Relaxed structures from a DFT study of these cases:
- C on Si's site with added H near the interface of SiO2 on the polar faces of 4H-SiC
- C on Si's site near the interface of SiO2 on the polar faces of 4H-SiC

They can include metastable forms and reference structures, such as a clean host or a free molecule. Learned potentials proposed many of the starting structures, and made any amorphous part.

A periodic cell (C92H9O63Si119, net moment 1 μB), relaxed in r2SCAN:
283
Lattice="11.0972 0 0 -0.4268 11.089 0 -0.8096 0.6209 25.9901" pbc="T T T"
C 4.064 4.612 0.491
C 4.936 1.605 0.609
C 3.169 7.616 0.631
C 7.947 1.034 0.724
C 1.874 2.37 0.746
C 0.963 5.289 0.717
C 6.149 6.851 0.7
C 8.262 9.022 0.689
C 2.307 10.549 0.744
C 10.839 0.102 0.755
C 9.997 3.042 0.772
C 7.023 3.88 0.778
C 9.174 6.057 0.807
C 0.172 8.279 0.795
C 5.296 9.801 0.77
Si 3.623 2.875 1.205
Si 2.749 5.838 1.152
Si 6.583 2.162 1.337
Si 5.729 5.118 1.292
Si 7.844 7.314 1.342
Si 4.871 8.073 1.33
Si 1.885 8.808 1.333
Si 7.021 10.313 1.258
Si 4.024 11.029 1.343
Si 1.447 0.65 1.367
Si 0.592 3.567 1.37
Si 8.726 4.309 1.384
Si -0.235 6.575 1.425
Si 9.97 9.491 1.366
Si 9.62 1.356 1.481
C 3.604 2.886 3.146
C 2.733 5.833 3.115
C 6.574 2.144 3.228
C 5.71 5.104 3.193
C 7.859 7.313 3.228
C 4.861 8.065 3.214
C 1.885 8.798 3.224
C 7.016 10.306 3.183
C 4.016 11.028 3.228
C 1.449 0.661 3.251
C 9.581 1.382 3.32
C 0.599 3.6 3.254
C 8.718 4.35 3.259
C -0.239 6.564 3.282
C 9.981 9.514 3.251
Si 3.164 1.171 3.844
Si 5.288 3.378 3.833
Si 2.321 4.115 3.808
Si 7.419 5.588 3.849
Si 4.428 6.333 3.816
Si 1.478 7.064 3.842
Si 6.573 8.565 3.828
Si 6.15 0.422 3.85
Si 0.189 1.889 3.913
Si 8.277 2.626 3.883
Si 10.426 4.837 3.887
Si 9.564 7.798 3.882
Si 3.586 9.3 3.855
Si 0.599 10.02 3.871
Si 8.706 10.746 3.889
C 6.142 0.414 5.747
C 5.283 3.375 5.738
C 2.314 4.121 5.729
C 7.415 5.592 5.744
C 4.424 6.338 5.724
C 1.465 7.07 5.745
C 6.564 8.562 5.73
C 3.154 1.171 5.753
C 0.172 1.896 5.794
C 8.27 2.629 5.769
C 10.416 4.847 5.771
C 9.56 7.805 5.768
C 3.578 9.302 5.752
C 0.594 10.028 5.769
C 8.698 10.754 5.774
Si 1.451 0.668 6.401
Si 9.55 1.394 6.388
Si 6.557 2.135 6.374
Si 3.582 2.89 6.382
Si 0.61 3.628 6.386
Si 8.699 4.359 6.375
Si 5.699 5.106 6.354
Si 2.731 5.84 6.378
Si -0.244 6.577 6.375
Si 7.838 7.325 6.357
Si 4.854 8.064 6.36
Si 1.877 8.797 6.385
Si 9.984 9.531 6.395
Si 6.987 10.276 6.387
Si 4.006 11.025 6.38
C 5.688 5.11 8.24
C 7.828 7.336 8.233
C 1.441 0.675 8.297
C 9.542 1.396 8.268
C 6.547 2.129 8.262
C 3.574 2.889 8.287
C 0.605 3.634 8.274
C 8.695 4.361 8.258
C 2.718 5.843 8.283
C -0.249 6.586 8.259
C 4.848 8.066 8.255
C 1.868 8.801 8.28
C 9.978 9.54 8.283
C 6.98 10.283 8.279
C 3.996 11.025 8.279
Si 6.955 3.861 8.842
Si 9.123 6.121 8.838
Si 7.838 0.917 8.92
Si 4.844 1.656 8.935
Si 1.869 2.406 8.934
Si 9.998 3.11 8.871
Si 3.993 4.613 8.919
Si 1.013 5.354 8.932
Si 6.126 6.831 8.871
Si 3.147 7.569 8.91
Si 0.158 8.307 8.913
Si 8.263 9.052 8.896
Si 5.271 9.79 8.904
Si 2.293 10.528 8.916
Si -0.703 11.269 8.921
C 9.998 3.103 10.744
C 6.939 3.854 10.698
C 9.109 6.136 10.692
C 7.833 0.919 10.838
C 1.858 2.419 10.845
C 3.988 4.619 10.836
C 6.116 6.83 10.761
C 3.144 7.575 10.818
C 0.146 8.308 10.811
C 8.257 9.055 10.788
C 5.264 9.793 10.803
C 2.283 10.533 10.807
C -0.715 11.279 10.821
C 4.835 1.658 10.864
C 1.001 5.361 10.864
Si 8.682 4.372 11.127
Si 1.426 0.681 11.425
Si 5.723 5.102 11.385
Si -0.323 6.585 11.438
Si 7.813 7.327 11.379
Si 4.864 8.069 11.419
Si 1.854 8.808 11.425
Si 9.963 9.55 11.43
Si 6.972 10.263 11.435
Si 9.534 1.423 11.487
Si 6.562 2.163 11.451
Si 3.554 2.905 11.502
Si 0.553 3.632 11.489
Si 2.725 5.864 11.479
Si 3.981 11.005 11.47
C 8.669 4.392 12.855
C 1.429 0.683 13.283
C 5.76 5.085 13.283
C 7.685 7.437 13.29
C 1.863 8.805 13.299
C 9.966 9.566 13.317
C 6.923 10.089 13.341
C 6.579 2.156 13.376
C 2.764 5.91 13.424
C -0.403 6.583 13.353
C 5.046 8.117 13.361
C 3.98 10.991 13.393
C 9.5 1.433 13.481
C 3.538 2.926 13.467
C 0.509 3.644 13.454
C 6.559 8.542 13.49
Si 7.555 5.509 13.825
Si 8.29 2.905 13.908
Si 5.302 3.399 13.946
Si 10.124 4.827 13.894
Si 4.587 6.375 13.893
Si 1.342 7.114 13.937
Si 9.423 7.874 13.919
Si 0.584 10.049 13.911
Si 6.132 0.377 13.973
Si 3.121 1.148 13.971
Si 0.168 1.865 14.03
Si 3.573 9.234 14.009
Si 8.629 10.708 14.004
Si 2.218 4.204 14.072
C 8.637 4.443 15.179
H 1.177 7.197 15.384
O 9.236 7.937 15.533
O 6.045 0.515 15.577
O 2.944 1.018 15.601
O 5.486 3.662 15.573
O 5.043 6.28 15.649
O 3.322 8.936 15.617
O 0.653 10.199 15.557
O 8.589 10.476 15.631
O 0.42 1.641 15.684
O 2.021 4.449 15.699
Si 1.53 0.525 16.252
H 8.617 4.48 16.265
H 5.072 7.119 16.284
Si 8.402 9.039 16.421
Si 5.285 4.855 16.61
O 6.865 8.642 16.66
O 2.483 6.74 17.038
Si 6.297 0.9 17.121
H 10.438 1.724 17.073
Si 2.424 5.127 17.122
Si 3.128 8.239 17.094
O 7.525 1.955 17.252
O 3.933 4.63 17.426
O 4.689 8.027 17.517
O 4.969 1.673 17.678
O 6.373 5.203 17.72
O 1.274 11.467 17.843
O 10.062 1.508 17.939
O 9.149 9.017 17.861
O 6.207 10.644 17.902
O 2.185 9.078 18.074
Si 5.934 9.018 18.178
Si 8.682 2.196 18.365
O 1.565 4.569 18.363
O 8.872 3.808 18.52
O 9.103 6.489 18.729
Si 8.598 8.015 19.019
Si 1.582 10.304 18.968
O 6.991 8.143 19.11
Si 4.646 2.228 19.17
O 3.074 2.59 19.323
Si 5.995 5.045 19.35
Si 8.84 5.094 19.504
O 4.91 9.445 19.517
O 5.511 3.525 19.558
Si 1.955 3.682 19.688
O 0.198 10.009 19.73
O 8.216 1.499 19.752
H 4.986 6.015 19.761
O 2.666 10.627 20.126
O 5.13 1.068 20.162
O 0.607 2.961 20.22
O 7.367 5.22 20.174
O 9.239 8.498 20.412
Si 4.29 10.601 20.415
O 9.922 4.865 20.674
O 2.484 4.66 20.895
Si -0.89 9.693 20.882
Si 8.723 1.165 21.247
Si -0.439 3.573 21.314
O 9.307 10.982 21.279
O 9.587 2.458 21.728
O 1.081 6.691 21.787
O 4.781 10.469 21.978
O 7.414 0.944 22.192
Si 1.69 5.24 22.193
O -0.123 9.078 22.177
O 0.477 4.183 22.526
Si 0.227 7.635 22.791
Si 5.659 11.441 22.946
O 9.979 6.805 23.206
O 2.578 5.476 23.522
O 5.117 1.429 23.667
O 8.82 4.46 24.086
O 1.163 7.859 24.1
O 4.207 3.665 24.217
O 9.728 2.022 24.318
O 5.107 5.979 24.314
O 3.945 8.178 24.273
O 6.682 8.234 24.283
O 2.376 10.105 24.322
O 8.713 10.359 24.331
O 6.169 10.648 24.258
O -0.011 11.25 24.323
O 2.602 1.591 24.36
Si 9.585 5.874 24.461
Si 3.727 5.134 24.606
Si 4.098 2.148 24.684
Si 5.326 7.504 24.821
Si 2.452 8.553 24.775
Si 7.309 9.667 24.82
Si 1.49 11.316 24.888
Si 9.62 11.621 24.88
Si 8.765 3.122 25.032
O 7.391 2.159 25.31
O -0.105 5.638 25.282
O 8.546 6.758 25.35
H 0.976 3 25.641
H 6.246 4.491 25.674
H -0.66 8.853 25.69
H 4.46 10.431 25.667

A periodic cell (C92H9O63Si119, charge -1), relaxed in r2SCAN:
283
Lattice="11.0972 0 0 -0.4268 11.089 0 -0.8096 0.6209 25.9901" pbc="T T T"
C 4.057 4.62 0.499
C 4.931 1.614 0.625
C 3.168 7.618 0.64
C 7.947 1.036 0.73
C 0.961 5.291 0.723
C 6.148 6.853 0.705
C 8.263 9.022 0.696
C 10.838 0.103 0.762
C 1.872 2.372 0.751
C 9.997 3.044 0.78
C 7.02 3.881 0.781
C 9.172 6.058 0.812
C 0.171 8.28 0.8
C 5.294 9.804 0.775
C 2.306 10.551 0.75
Si 3.619 2.881 1.216
Si 2.744 5.841 1.162
Si 6.582 2.164 1.344
Si 5.726 5.12 1.295
Si 7.842 7.315 1.349
Si 4.869 8.075 1.336
Si 1.884 8.809 1.339
Si 7.021 10.314 1.262
Si 1.446 0.651 1.373
Si 0.591 3.569 1.377
Si 8.724 4.309 1.389
Si -0.237 6.575 1.431
Si 9.969 9.491 1.372
Si 4.023 11.032 1.351
Si 9.619 1.357 1.488
C 2.73 5.831 3.121
C 6.573 2.142 3.232
C 3.6 2.885 3.152
C 5.707 5.101 3.195
C 7.857 7.31 3.232
C 4.859 8.063 3.218
C 1.883 8.796 3.229
C 7.014 10.304 3.186
C 4.014 11.026 3.233
C 1.447 0.659 3.255
C 9.58 1.379 3.325
C 0.597 3.598 3.258
C 8.715 4.347 3.262
C -0.242 6.562 3.286
C 9.979 9.512 3.255
Si 5.286 3.375 3.839
Si 2.318 4.113 3.817
Si 4.425 6.33 3.821
Si 1.475 7.062 3.849
Si 6.571 8.562 3.834
Si 6.148 0.419 3.856
Si 3.162 1.168 3.851
Si 0.187 1.886 3.92
Si 8.276 2.623 3.889
Si 10.424 4.835 3.892
Si 7.416 5.585 3.854
Si 9.561 7.795 3.887
Si 3.584 9.298 3.861
Si 0.596 10.018 3.878
Si 8.704 10.742 3.895
C 6.139 0.407 5.748
C 5.281 3.368 5.739
C 2.311 4.115 5.732
C 7.412 5.586 5.744
C 4.421 6.332 5.724
C 1.462 7.065 5.747
C 6.561 8.556 5.732
C 3.151 1.164 5.755
C 0.169 1.889 5.796
C 8.267 2.623 5.771
C 10.413 4.842 5.772
C 9.557 7.799 5.769
C 3.575 9.296 5.754
C 0.591 10.023 5.773
C 8.695 10.747 5.777
Si 1.449 0.661 6.409
Si 9.547 1.387 6.395
Si 6.554 2.126 6.38
Si 3.579 2.883 6.388
Si 0.607 3.621 6.391
Si 8.697 4.353 6.38
Si 5.696 5.098 6.358
Si 2.728 5.834 6.385
Si -0.248 6.571 6.381
Si 7.835 7.319 6.362
Si 4.851 8.058 6.366
Si 1.874 8.79 6.392
Si 9.981 9.524 6.403
Si 6.985 10.269 6.393
Si 4.003 11.018 6.388
C 5.685 5.098 8.236
C 7.825 7.326 8.232
C 1.438 0.664 8.3
C 9.538 1.384 8.269
C 6.544 2.116 8.261
C 3.571 2.878 8.286
C 0.602 3.623 8.273
C 8.694 4.352 8.256
C 2.714 5.833 8.282
C -0.253 6.577 8.259
C 4.844 8.056 8.254
C 1.864 8.791 8.282
C 9.975 9.53 8.285
C 6.977 10.272 8.279
C 3.993 11.015 8.28
Si 6.953 3.849 8.842
Si 9.119 6.111 8.844
Si 7.834 0.904 8.929
Si 4.841 1.645 8.942
Si 1.867 2.396 8.94
Si 9.996 3.099 8.875
Si 3.989 4.602 8.922
Si 1.007 5.343 8.936
Si 6.123 6.821 8.874
Si 3.144 7.559 8.917
Si 0.155 8.297 8.921
Si 8.258 9.04 8.905
Si 5.268 9.778 8.911
Si 2.291 10.517 8.924
Si 10.391 11.258 8.928
C 9.996 3.087 10.741
C 6.939 3.837 10.688
C 9.104 6.123 10.695
C 7.829 0.901 10.842
C 1.855 2.406 10.845
C 3.982 4.605 10.826
C 6.113 6.816 10.751
C 3.14 7.561 10.815
C 0.142 8.295 10.814
C 8.252 9.04 10.79
C 5.261 9.777 10.8
C 2.281 10.519 10.81
C -0.718 11.264 10.823
C 4.832 1.645 10.865
C 0.992 5.346 10.854
Si 8.678 4.356 11.126
Si 1.424 0.667 11.431
Si 5.721 5.085 11.381
Si -0.327 6.57 11.446
Si 7.805 7.31 11.391
Si 4.858 8.05 11.429
Si 1.853 8.793 11.436
Si 9.957 9.534 11.438
Si 9.53 1.409 11.493
Si 6.56 2.15 11.457
Si 3.552 2.895 11.51
Si 0.549 3.619 11.493
Si 2.715 5.847 11.478
Si 6.966 10.248 11.451
Si 3.982 10.989 11.479
C 8.67 4.368 12.85
C 5.758 5.059 13.248
C 1.427 0.667 13.284
C 7.698 7.392 13.281
C 5.005 8.077 13.324
C 1.857 8.789 13.307
C 9.961 9.549 13.32
C 6.923 10.097 13.338
C 6.577 2.142 13.372
C 2.742 5.883 13.386
C -0.403 6.567 13.36
C 3.981 10.972 13.396
C 9.501 1.419 13.479
C 3.534 2.913 13.467
C 0.505 3.627 13.451
C 6.536 8.505 13.729
Si 7.542 5.483 13.811
Si 8.285 2.888 13.906
Si 10.12 4.809 13.894
Si 4.563 6.328 13.919
Si 1.35 7.088 13.937
Si 9.416 7.851 13.924
Si 0.582 10.031 13.916
Si 6.132 0.37 13.977
Si 3.123 1.134 13.969
Si 0.167 1.852 14.029
Si 5.306 3.391 13.957
Si 3.58 9.198 14.017
Si 8.626 10.698 14.006
Si 2.212 4.201 14.071
H 6.532 8.485 14.818
C 8.629 4.426 15.17
H 1.21 7.165 15.388
O 4.851 6.177 15.538
O 9.223 7.939 15.537
O 6.055 0.504 15.584
O 2.942 1.008 15.598
O 5.505 3.627 15.574
O 3.375 8.924 15.624
O 0.65 10.193 15.559
O 8.611 10.48 15.636
O 0.417 1.633 15.682
O 2.004 4.475 15.691
Si 1.53 0.52 16.252
H 8.6 4.466 16.256
Si 5.231 4.922 16.514
Si 8.445 9.057 16.46
O 6.918 8.688 16.757
Si 6.278 0.907 17.131
H 10.42 1.7 17.075
Si 2.451 5.144 17.115
O 2.522 6.753 17.08
Si 3.213 8.238 17.117
O 7.497 1.975 17.264
O 3.932 4.58 17.41
O 6.346 5.25 17.629
O 4.936 1.648 17.69
O 4.683 8.165 17.718
O 1.268 11.484 17.843
O 10.034 1.487 17.937
O 9.237 9.024 17.877
O 6.205 10.681 17.945
O 2.176 9.091 18.03
Si 5.97 9.056 18.275
Si 8.666 2.203 18.362
O 1.567 4.588 18.352
O 8.889 3.811 18.506
O 9.153 6.491 18.716
Si 1.622 10.307 18.945
Si 8.663 8.019 19.026
Si 4.644 2.262 19.164
Si 5.975 5.09 19.242
O 7.07 8.175 19.168
O 3.069 2.609 19.345
O 5.516 3.564 19.499
Si 8.828 5.104 19.48
Si 1.953 3.711 19.676
H 4.967 6.047 19.685
O 5.096 9.521 19.713
O 8.215 1.526 19.767
O 0.257 10.043 19.765
O 7.341 5.259 20.094
O 2.726 10.643 20.082
O 5.139 1.146 20.21
O 0.598 2.998 20.212
O 9.339 8.469 20.418
Si 4.328 10.671 20.466
O 9.867 4.862 20.692
O 2.473 4.688 20.895
Si -0.848 9.707 20.887
Si 8.733 1.167 21.248
Si -0.45 3.588 21.309
O 9.304 10.972 21.265
O 9.613 2.444 21.746
O 1.069 6.718 21.79
O 4.714 10.569 22.064
O 7.434 0.949 22.216
Si 1.679 5.263 22.186
O -0.108 9.115 22.215
O 0.464 4.21 22.523
Si 0.222 7.658 22.8
Si 5.671 11.488 22.986
O 9.974 6.824 23.218
O 2.564 5.505 23.522
O 5.178 1.496 23.737
O 8.82 4.466 24.095
O 1.156 7.857 24.118
O 4.163 3.682 24.227
O 9.739 2.03 24.33
O 5.1 5.983 24.323
O 3.941 8.18 24.283
O 6.678 8.243 24.288
O 2.372 10.101 24.331
O 8.719 10.361 24.34
O 6.177 10.665 24.285
O -0.007 11.26 24.332
O 2.619 1.581 24.363
Si 9.585 5.882 24.463
Si 3.706 5.155 24.608
Si 4.097 2.169 24.708
Si 5.324 7.508 24.825
Si 2.447 8.551 24.784
Si 7.312 9.672 24.827
Si 1.494 11.316 24.894
Si 9.623 11.625 24.886
Si 8.772 3.127 25.04
O 7.404 2.16 25.32
O -0.109 5.638 25.288
O 8.543 6.761 25.355
H 0.975 3.002 25.646
H 6.242 4.491 25.677
H -0.661 8.854 25.695
H 4.457 10.433 25.671

A periodic cell (C92H9O63Si119, charge -1), relaxed in r2SCAN:
283
Lattice="11.0972 0 0 -0.4268 11.089 0 -0.8096 0.6209 25.9901" pbc="T T T"
C 4.059 4.621 0.496
C 4.933 1.615 0.621
C 3.17 7.619 0.635
C 7.949 1.037 0.726
C 1.875 2.373 0.748
C 0.964 5.292 0.72
C 6.151 6.854 0.7
C 8.266 9.023 0.693
C 2.308 10.552 0.747
C 10.841 0.104 0.757
C 10 3.045 0.775
C 7.023 3.882 0.777
C 9.174 6.059 0.809
C 0.173 8.281 0.796
C 5.296 9.805 0.772
Si 3.62 2.882 1.215
Si 2.747 5.842 1.161
Si 6.585 2.166 1.342
Si 5.729 5.121 1.294
Si 7.845 7.316 1.348
Si 4.872 8.077 1.334
Si 1.886 8.81 1.338
Si 7.023 10.315 1.262
Si 4.025 11.032 1.35
Si 1.449 0.653 1.371
Si 0.594 3.57 1.376
Si 8.726 4.31 1.388
Si -0.235 6.577 1.43
Si 9.972 9.492 1.371
Si 9.621 1.358 1.486
C 3.604 2.887 3.148
C 2.734 5.833 3.118
C 6.577 2.143 3.228
C 5.712 5.103 3.191
C 7.861 7.312 3.229
C 4.863 8.064 3.214
C 1.887 8.797 3.225
C 7.018 10.305 3.183
C 4.018 11.028 3.23
C 1.451 0.661 3.251
C 9.584 1.381 3.321
C 0.601 3.6 3.255
C 8.719 4.348 3.259
C -0.238 6.563 3.282
C 9.983 9.513 3.252
Si 3.166 1.17 3.849
Si 5.29 3.377 3.838
Si 2.323 4.115 3.815
Si 4.43 6.332 3.821
Si 1.479 7.063 3.848
Si 6.575 8.564 3.834
Si 6.153 0.421 3.856
Si 0.191 1.888 3.917
Si 8.28 2.624 3.888
Si 10.428 4.836 3.891
Si 7.421 5.587 3.853
Si 9.565 7.797 3.886
Si 3.588 9.299 3.861
Si 0.601 10.019 3.876
Si 8.708 10.744 3.894
C 6.145 0.409 5.745
C 5.286 3.371 5.736
C 2.316 4.117 5.729
C 7.417 5.588 5.742
C 4.427 6.334 5.722
C 1.468 7.066 5.744
C 6.567 8.558 5.729
C 3.157 1.167 5.751
C 0.175 1.892 5.792
C 8.273 2.624 5.768
C 10.419 4.843 5.77
C 9.562 7.801 5.766
C 3.582 9.297 5.752
C 0.598 10.025 5.768
C 8.701 10.749 5.773
Si 1.455 0.663 6.406
Si 9.553 1.389 6.393
Si 6.559 2.129 6.379
Si 3.585 2.885 6.387
Si 0.612 3.623 6.39
Si 8.702 4.354 6.379
Si 5.702 5.101 6.359
Si 2.735 5.836 6.384
Si -0.242 6.573 6.379
Si 7.84 7.321 6.364
Si 4.859 8.059 6.369
Si 1.881 8.793 6.39
Si 9.987 9.527 6.399
Si 6.99 10.271 6.394
Si 4.009 11.02 6.386
C 5.693 5.101 8.236
C 7.832 7.329 8.232
C 1.445 0.667 8.296
C 9.546 1.387 8.265
C 6.549 2.119 8.257
C 3.578 2.881 8.285
C 0.608 3.626 8.271
C 8.699 4.354 8.253
C 2.723 5.835 8.279
C -0.246 6.58 8.255
C 4.853 8.057 8.254
C 1.873 8.794 8.277
C 9.983 9.533 8.279
C 6.984 10.274 8.277
C 4 11.018 8.275
Si 6.96 3.851 8.843
Si 9.125 6.114 8.846
Si 7.84 0.907 8.93
Si 4.849 1.647 8.94
Si 1.874 2.398 8.936
Si 10 3.103 8.873
Si 3.998 4.606 8.923
Si 1.016 5.346 8.931
Si 6.131 6.822 8.883
Si 3.154 7.561 8.922
Si 0.165 8.299 8.914
Si 8.267 9.043 8.904
Si 5.274 9.781 8.915
Si 2.3 10.519 8.92
Si -0.699 11.261 8.921
C 10.001 3.091 10.74
C 6.947 3.837 10.691
C 9.104 6.131 10.69
C 7.833 0.897 10.828
C 1.864 2.408 10.843
C 3.992 4.608 10.83
C 6.12 6.806 10.758
C 3.159 7.567 10.807
C 0.156 8.297 10.811
C 8.275 9.049 10.783
C 5.258 9.79 10.795
C 2.288 10.522 10.807
C -0.708 11.269 10.819
C 4.839 1.649 10.864
C 1.003 5.347 10.85
Si 8.684 4.369 11.123
Si 1.433 0.669 11.422
Si 6.573 2.143 11.449
Si 5.732 5.087 11.386
Si -0.325 6.567 11.416
Si 7.779 7.352 11.419
Si 1.875 8.788 11.423
Si 9.968 9.538 11.414
Si 9.526 1.407 11.473
Si 3.562 2.898 11.506
Si 0.557 3.62 11.481
Si 2.731 5.861 11.469
Si 4.915 8.069 11.466
Si 6.96 10.207 11.469
Si 3.991 10.992 11.475
C 8.675 4.375 12.852
C 6.552 8.531 13.223
C 1.435 0.667 13.281
C 5.771 5.066 13.262
C -0.389 6.559 13.349
C 7.705 7.404 13.321
C 1.873 8.79 13.304
C 9.967 9.549 13.317
C 6.928 10.112 13.345
C 6.586 2.14 13.374
C 0.515 3.624 13.445
C 2.754 5.888 13.387
C 5.016 8.084 13.352
C 3.989 10.973 13.397
C 9.508 1.416 13.465
C 3.544 2.913 13.467
Si 7.555 5.487 13.827
Si 9.434 7.84 13.815
Si 8.292 2.884 13.897
Si 10.129 4.793 13.886
Si 4.583 6.349 13.93
Si 1.369 7.091 13.913
Si 0.599 10.033 13.902
Si 6.144 0.366 13.977
Si 3.135 1.133 13.967
Si 0.17 1.85 14.017
Si 5.317 3.392 13.957
Si 3.604 9.196 14.025
Si 8.611 10.707 13.968
Si 2.224 4.2 14.061
C 8.65 4.399 15.177
H 1.182 7.176 15.37
O 6.027 0.509 15.589
O 2.937 1.001 15.598
O 5.5 3.612 15.584
O 4.837 6.165 15.556
O 9.302 7.923 15.58
O 3.341 8.948 15.64
O 0.634 10.181 15.555
O 8.618 10.464 15.614
O 0.408 1.624 15.677
O 2.007 4.465 15.687
H 10.091 7.713 16.106
Si 1.524 0.514 16.241
H 8.626 4.419 16.263
Si 5.226 4.91 16.515
Si 8.319 9.134 16.477
O 6.841 8.647 16.671
Si 6.264 0.898 17.129
H 10.411 1.697 17.066
Si 2.448 5.132 17.109
O 2.489 6.745 17.07
Si 3.172 8.234 17.108
O 7.477 1.97 17.273
O 3.929 4.578 17.426
O 6.343 5.239 17.633
O 4.922 1.611 17.718
O 4.634 8.155 17.734
O 9.183 8.998 17.838
O 1.255 11.474 17.836
O 10.013 1.472 17.921
O 6.235 10.653 17.915
O 2.129 9.068 18.037
O 1.554 4.584 18.345
Si 5.905 9.054 18.274
Si 8.654 2.196 18.36
O 8.886 3.805 18.506
O 9.136 6.493 18.699
Si 1.596 10.301 18.942
Si 8.615 8.009 19.023
O 7.024 8.158 19.119
Si 4.628 2.256 19.177
Si 5.964 5.079 19.242
O 3.055 2.608 19.343
O 5.514 3.552 19.503
Si 8.819 5.098 19.475
Si 1.938 3.712 19.672
H 4.957 6.035 19.689
O 5.071 9.546 19.701
O 0.22 10.036 19.747
O 8.204 1.518 19.763
O 7.334 5.264 20.089
O 2.697 10.631 20.086
O 5.105 1.151 20.241
O 0.582 2.999 20.207
O 9.283 8.495 20.398
Si 4.296 10.676 20.483
O 9.866 4.875 20.681
O 2.463 4.687 20.888
Si -0.874 9.711 20.883
Si 8.717 1.173 21.251
Si -0.461 3.595 21.307
O 9.295 10.982 21.27
O 9.589 2.46 21.736
O 1.066 6.717 21.785
O 4.703 10.552 22.07
O 7.416 0.947 22.209
Si 1.676 5.263 22.186
O -0.131 9.1 22.195
O 0.456 4.213 22.518
Si 0.218 7.654 22.798
Si 5.66 11.482 22.99
O 9.972 6.819 23.213
O 2.562 5.503 23.518
O 5.166 1.492 23.732
O 8.825 4.463 24.089
O 1.156 7.868 24.107
O 4.162 3.683 24.22
O 9.739 2.028 24.322
O 5.098 5.985 24.315
O 3.941 8.181 24.277
O 6.677 8.244 24.281
O 2.374 10.105 24.326
O 8.717 10.362 24.333
O 6.175 10.663 24.283
O -0.007 11.255 24.327
O 2.613 1.585 24.36
Si 9.585 5.879 24.464
Si 3.706 5.155 24.608
Si 4.092 2.171 24.709
Si 5.324 7.509 24.823
Si 2.45 8.556 24.782
Si 7.313 9.672 24.828
Si 1.493 11.317 24.894
Si 9.624 11.624 24.884
Si 8.774 3.125 25.037
O 7.407 2.159 25.315
O -0.106 5.645 25.283
O 8.54 6.758 25.351
H 0.978 3.004 25.643
H 6.245 4.492 25.673
H -0.658 8.856 25.691
H 4.459 10.435 25.669
